Relaxed structures: Aea2 Si2CN4(100) on I-42d CuGaTe2(110)

3 cells of Si2CN4(100) on 2 of CuGaTe2(110), with [011] along [1-11]; the film is strained by +1.2% and −0.6% in the plane and +0.0% along its normal. The learned potential PET-MAD placed the film on the substrate, for up to three pairs of terminations. DFT then relaxed up to 6 Å on each side of the interface, with the rest of the substrate held and the rest of the film rigid, and the same atoms of each slab alone.

The interface (21 C, 22 Cu, 22 Ga, 84 N, 42 Si and 44 Te atoms), relaxed in r2SCAN+rVV10:
235
Lattice="7.338 0 0 2.4839 13.85 0 0 0 56" pbc="T T F"
Te 2.336 6.11 7.501
Te 7.247 13.035 7.501
Te 7.25 2.702 7.784
Te 4.823 9.627 7.784
Ga 6.858 0.208 8.446
Ga 4.431 7.133 8.446
Cu 2.103 3.822 8.475
Cu 7.014 10.747 8.475
Cu 1.431 6.836 9.796
Cu 6.342 13.761 9.796
Te 3.663 2.519 9.947
Te 8.574 9.444 9.947
Ga 6.097 3.525 9.982
Te 6.238 6.148 10.04
Ga 3.67 10.45 9.982
Te 3.81 13.073 10.04
Te 2.49 6.083 12.03
Te 7.401 13.008 12.03
Cu 7.338 0.014 12.09
Te 7.304 2.576 12.145
Ga 2.457 3.441 12.095
Cu 4.911 6.939 12.09
Te 4.877 9.501 12.145
Ga 7.367 10.366 12.095
Ga 3.669 0 14.218
Cu 6.124 3.462 14.218
Te 6.103 6.019 14.169
Ga 1.242 6.925 14.218
Cu 3.697 10.387 14.218
Te 3.676 12.944 14.169
Te 3.704 2.637 14.267
Te 8.615 9.562 14.267
Ga 0 0 16.341
Te 7.373 2.637 16.292
Cu 2.455 3.462 16.341
Ga 4.911 6.925 16.341
Te 4.946 9.562 16.292
Cu 7.366 10.387 16.341
Te 2.434 6.019 16.389
Te 7.345 12.944 16.389
Te 3.648 2.557 18.414
Te 8.559 9.482 18.414
Cu 3.669 0 18.463
Ga 6.124 3.462 18.463
Te 6.16 6.099 18.512
Cu 1.242 6.925 18.463
Ga 3.697 10.387 18.463
Te 3.733 13.024 18.512
Te 2.491 6.099 20.536
Te 7.402 13.024 20.536
Cu 0 0 20.585
Te 7.317 2.557 20.634
Ga 2.455 3.462 20.585
Cu 4.911 6.925 20.585
Te 4.89 9.482 20.634
Ga 7.366 10.387 20.585
Ga 3.669 0 22.708
Cu 6.124 3.462 22.708
Te 6.103 6.019 22.659
Ga 1.242 6.925 22.708
Cu 3.697 10.387 22.708
Te 3.676 12.944 22.659
Te 3.704 2.637 22.757
Te 8.615 9.562 22.757
Te 7.397 2.594 24.695
Cu 2.451 3.446 24.817
Te 2.504 5.998 24.804
Ga 4.941 6.995 24.781
Te 4.958 9.613 24.784
Cu 7.388 10.39 24.881
Ga 9.798 13.809 24.857
Te 7.291 12.955 24.957
Ga 6.14 3.523 26.768
Te 6.295 6.136 26.841
Cu 1.332 7.002 26.785
Te 3.656 2.616 26.92
Cu 3.474 0.081 26.952
Te 8.624 9.505 27.002
Ga 3.808 10.289 27.067
Te 3.596 12.988 27.104
Cu 4.819 7.243 28.485
Cu 6.831 0.316 28.649
Te 2.623 6.106 28.782
Te 7.243 2.789 28.948
Ga 2.38 3.56 29.032
Te 5.012 9.59 29.248
Te 4.439 0.096 29.433
Ga 7.781 9.514 29.506
N 8.133 8.061 30.837
N 2.851 3.245 30.853
N 6.712 12.569 30.961
Si 2.021 6.902 31.098
Si 7.815 11.235 31.128
Si 3.901 1.971 31.276
N 9.339 11.892 31.516
N 3.464 7.562 31.707
N 5.38 2.477 31.888
C 3.127 12.088 31.892
C 6.536 2.809 32.018
C 4.624 7.647 32.017
N 7.688 3.105 32.17
Si 1.881 3.879 32.151
N 1.639 5.604 32.223
Si 7.317 8.489 32.285
N 4.244 12.294 32.303
Si 5.761 13.042 32.314
N 3.139 0.906 32.387
N 5.777 7.748 32.371
N 7.188 10.21 32.407
N 2.616 3.354 33.631
N 8.234 7.925 33.653
N 6.583 12.548 33.738
Si 1.205 6.23 33.816
Si 2.746 1.649 33.91
Si 6.817 10.86 33.958
N 6.474 0.005 34.303
N 3.23 9.241 34.32
C 0.216 0.528 34.417
N 4.909 4.64 34.362
C 6.03 5.068 34.371
N 7.179 5.421 34.387
N 1.316 1.004 34.539
C 4.321 9.723 34.471
N 5.439 10.144 34.631
Si 3.308 4.401 34.821
Si 1.632 8.99 34.808
Si 7.36 13.623 34.825
N 4.026 1.264 34.999
N 2.449 5.891 34.968
N 8.13 10.484 35.004
N 3.278 3.576 36.35
N 1.66 8.193 36.35
N 7.38 12.81 36.35
Si 4.183 2.112 36.498
Si 2.565 6.728 36.498
Si 8.285 11.345 36.498
N 5.845 2.246 36.831
N 4.227 6.863 36.831
N 2.609 11.48 36.831
C 6.873 2.854 36.997
C 5.255 7.471 36.997
C 3.637 12.088 36.997
N 7.922 3.407 37.182
N 6.304 8.024 37.182
N 4.686 12.641 37.182
Si 2.115 4.014 37.56
Si 7.835 8.63 37.56
Si 6.217 13.247 37.56
N 3.523 1.095 37.729
N 1.905 5.711 37.729
N 7.625 10.328 37.729
N 2.719 3.401 39.055
N 8.439 8.017 39.055
N 6.821 12.634 39.055
Si 2.923 1.703 39.223
Si 1.305 6.32 39.223
Si 7.025 10.936 39.223
N 1.394 1.088 39.589
N 7.114 5.705 39.589
N 5.496 10.322 39.589
C 0.344 0.544 39.772
C 6.064 5.161 39.772
C 4.446 9.777 39.772
N 5.035 4.549 39.945
N 3.417 9.166 39.945
N 9.137 13.783 39.945
Si 3.376 4.419 40.284
Si 1.758 9.036 40.284
Si 7.478 13.652 40.284
N 4.086 1.267 40.434
N 2.468 5.883 40.434
N 8.187 10.5 40.434
N 3.278 3.576 41.799
N 1.66 8.193 41.799
N 7.38 12.81 41.799
Si 4.183 2.112 41.947
Si 2.565 6.728 41.947
Si 8.285 11.345 41.947
N 5.845 2.246 42.28
N 4.227 6.863 42.28
N 2.609 11.48 42.28
C 6.873 2.854 42.446
C 5.255 7.471 42.446
C 3.637 12.088 42.446
N 7.922 3.407 42.632
N 6.304 8.024 42.632
N 4.686 12.641 42.632
Si 2.115 4.014 43.009
Si 7.835 8.63 43.009
Si 6.217 13.247 43.009
N 3.523 1.095 43.178
N 1.905 5.711 43.178
N 7.625 10.328 43.178
N 2.704 3.395 44.507
N 8.424 8.012 44.507
N 6.806 12.628 44.507
Si 2.884 1.684 44.663
Si 1.266 6.301 44.663
Si 6.986 10.917 44.663
N 1.372 0.957 44.979
N 7.092 5.573 44.979
N 5.474 10.19 44.979
C 0.286 0.549 45.297
C 6.006 5.165 45.297
C 4.388 9.782 45.297
N 6.56 0.09 45.633
N 4.942 4.706 45.633
N 3.324 9.323 45.633
Si 3.281 4.411 45.79
Si 1.663 9.027 45.79
Si 7.383 13.644 45.79
N 4 1.265 45.908
N 2.382 5.882 45.908
N 8.102 10.498 45.908
N 2.949 3.472 47.237
N 8.669 8.088 47.237
N 7.051 12.705 47.237
Si 3.778 1.968 47.514
Si 2.16 6.585 47.514
Si 7.88 11.201 47.514
Si 1.543 4.001 48.038
Si 7.263 8.617 48.038
Si 5.645 13.234 48.038
N 5.35 2.391 48.075
C 6.509 2.643 48.105
N 7.724 2.808 48.14
N 3.732 7.008 48.075
C 4.891 7.26 48.105
N 6.106 7.425 48.14
N 2.114 11.624 48.075
C 3.273 11.877 48.105
N 4.488 12.041 48.14
N 2.969 0.909 48.51
N 1.351 5.525 48.51
N 7.071 10.142 48.51

The strained slab of Aea2 Si2CN4(100) alone (21 C, 84 N and 42 Si atoms), relaxed in r2SCAN+rVV10:
147
Lattice="7.338 0 0 2.4839 13.85 0 0 0 30.72" pbc="T T F"
N 3.773 3.75 6.608
N 2.155 8.366 6.608
N 7.875 12.983 6.608
N 6.232 2.256 6.909
N 4.614 6.873 6.91
N 2.996 11.49 6.91
C 7.284 2.879 6.97
N 1.004 3.425 7.011
C 5.666 7.495 6.97
N 6.724 8.041 7.011
C 4.048 12.112 6.97
N 5.107 12.658 7.011
Si 4.592 2.442 7.051
Si 2.974 7.058 7.051
Si 8.694 11.675 7.051
Si 2.482 4.075 7.603
Si 8.202 8.692 7.603
Si 6.584 13.309 7.603
N 3.827 1.16 7.875
N 2.209 5.777 7.875
N 7.929 10.393 7.875
N 2.731 3.387 9.21
N 8.451 8.004 9.21
N 6.833 12.621 9.21
Si 2.963 1.678 9.313
Si 1.345 6.295 9.313
Si 7.065 10.912 9.313
N 1.482 0.862 9.436
N 7.202 5.479 9.436
N 5.584 10.095 9.436
C 0.375 0.517 9.777
C 6.095 5.134 9.777
C 4.477 9.751 9.777
N 6.622 0.116 10.095
N 5.004 4.733 10.095
N 3.386 9.35 10.095
Si 3.363 4.416 10.439
Si 1.745 9.033 10.439
Si 7.465 13.65 10.439
N 4.042 1.246 10.6
N 2.424 5.863 10.6
N 8.143 10.48 10.6
N 3.269 3.571 11.948
N 1.651 8.188 11.948
N 7.371 12.805 11.948
Si 4.175 2.107 12.095
Si 2.557 6.723 12.095
Si 8.277 11.34 12.095
N 5.836 2.241 12.428
N 4.218 6.858 12.428
N 2.6 11.475 12.428
C 6.864 2.849 12.595
C 5.246 7.466 12.595
C 3.628 12.083 12.595
N 7.913 3.402 12.78
N 6.295 8.019 12.78
N 4.677 12.636 12.78
Si 2.106 4.009 13.158
Si 7.826 8.625 13.158
Si 6.208 13.242 13.158
N 3.515 1.089 13.327
N 1.897 5.706 13.327
N 7.617 10.323 13.327
N 2.71 3.396 14.652
N 8.43 8.012 14.652
N 6.812 12.629 14.652
Si 2.914 1.698 14.821
Si 1.296 6.315 14.821
Si 7.016 10.931 14.821
N 1.386 1.083 15.187
N 7.106 5.7 15.187
N 5.488 10.317 15.187
C 0.335 0.539 15.37
C 6.055 5.156 15.37
C 4.437 9.772 15.37
N 5.027 4.544 15.543
N 3.409 9.161 15.543
N 9.129 13.778 15.543
Si 3.367 4.414 15.882
Si 1.749 9.031 15.882
Si 7.469 13.647 15.882
N 4.077 1.262 16.032
N 2.459 5.878 16.032
N 8.179 10.495 16.032
N 3.269 3.571 17.397
N 1.651 8.188 17.397
N 7.371 12.805 17.397
Si 4.175 2.107 17.545
Si 2.557 6.723 17.545
Si 8.277 11.34 17.545
N 5.836 2.241 17.878
N 4.218 6.858 17.878
N 2.6 11.475 17.878
C 6.864 2.849 18.044
C 5.246 7.466 18.044
C 3.628 12.083 18.044
N 7.913 3.402 18.229
N 6.295 8.019 18.229
N 4.677 12.636 18.229
Si 2.106 4.009 18.607
Si 7.826 8.625 18.607
Si 6.208 13.242 18.607
N 3.515 1.089 18.776
N 1.897 5.706 18.776
N 7.617 10.323 18.776
N 2.696 3.39 20.105
N 8.416 8.007 20.105
N 6.798 12.623 20.105
Si 2.876 1.679 20.261
Si 1.258 6.296 20.261
Si 6.978 10.912 20.261
N 1.364 0.952 20.576
N 7.084 5.568 20.576
N 5.466 10.185 20.576
C 0.278 0.544 20.895
C 5.998 5.16 20.895
C 4.38 9.777 20.895
N 6.552 0.085 21.23
N 4.933 4.701 21.23
N 3.316 9.318 21.23
Si 3.272 4.406 21.388
Si 1.654 9.022 21.388
Si 7.374 13.639 21.388
N 3.992 1.26 21.506
N 2.374 5.877 21.506
N 8.094 10.493 21.506
N 2.94 3.467 22.835
N 8.66 8.083 22.835
N 7.042 12.7 22.835
Si 3.769 1.963 23.112
Si 2.151 6.58 23.112
Si 7.871 11.196 23.112
Si 1.534 3.996 23.636
Si 7.254 8.613 23.636
Si 5.636 13.229 23.636
N 5.342 2.386 23.672
C 6.501 2.638 23.702
N 7.715 2.803 23.738
N 3.724 7.003 23.672
C 4.883 7.255 23.702
N 6.097 7.42 23.738
N 2.106 11.62 23.672
C 3.265 11.872 23.702
N 4.479 12.037 23.738
N 2.96 0.904 24.108
N 1.342 5.52 24.108
N 7.062 10.137 24.108
